Relaxed surfaces of ScNb3S6 (P6322)

Miller indices refer to the conventional cell with roughly a = 5.8 Å, c = 12.9 Å. A slab's termination, or an adsorbate's site, needn't be the most stable one. Unless it was free, the lattice is the bulk crystal's, which may come from another functional.

A (0001) slab (12 Nb, 24 S and 4 Sc atoms), relaxed in r2SCAN:
40
Lattice="5.8089 0 0 0 10.0612 0 0 0 27.8678" pbc="T T F"
Sc 2.887 8.384 7.799
S 1.907 0.048 9.108
S 4.846 1.695 9.118
S 1.938 3.359 9.127
S 4.837 5.008 9.116
S 1.923 6.649 9.106
S 4.878 8.393 9.105
Nb 5.785 0.028 10.695
Nb 2.924 1.708 10.672
Nb 0.003 3.355 10.683
Nb 2.924 5 10.688
Nb 5.787 6.679 10.677
Nb 2.897 8.383 10.721
S 1.923 0.013 12.248
S 4.849 1.692 12.272
S 1.934 3.361 12.272
S 4.842 5.015 12.273
S 1.938 6.684 12.25
S 4.843 8.39 12.258
Sc 2.899 1.677 13.934
Sc 0.006 6.708 13.934
S 0.966 1.653 15.617
S 3.871 3.36 15.61
S 0.981 5.044 15.62
S 3.865 6.722 15.596
S 0.971 8.392 15.596
S 3.871 10.045 15.594
Nb 0.007 3.352 17.147
Nb 2.926 1.648 17.191
Nb 2.928 5.058 17.173
Nb 5.79 6.739 17.196
Nb 2.902 8.386 17.185
Nb 5.789 10.031 17.18
S 3.868 6.726 18.75
S 0.966 8.39 18.741
S 0.981 1.619 18.762
S 3.835 3.363 18.762
S 0.997 5.078 18.76
S 3.876 10.039 18.752
Sc 0.018 3.354 20.069

A (0001) slab (6 Nb, 12 S and 2 Sc atoms), relaxed in r2SCAN with the first 10 atoms held:
20
Lattice="5.8089 0 0 -2.9044 5.0306 0 0 0 26.1973" pbc="T T F"
S 3.881 0.002 10.593
S 0.965 1.669 10.593
S 3.867 3.36 10.593
Sc 0 3.354 12.263
S 1.928 0.002 13.934
S 4.843 1.669 13.934
S 1.942 3.36 13.934
Nb 0 0 15.505
Nb 2.904 1.677 15.49
Nb 0 3.354 15.521
S 3.874 0.006 7.482
S 0.973 1.673 7.482
S 3.867 3.352 7.482
Nb 0 0 9.01
Nb 2.904 1.677 9.016
Nb 0 3.354 9
S -0.95 1.672 17.106
S 1.931 3.372 17.106
S -0.981 5.017 17.106
Sc 2.904 1.677 18.562
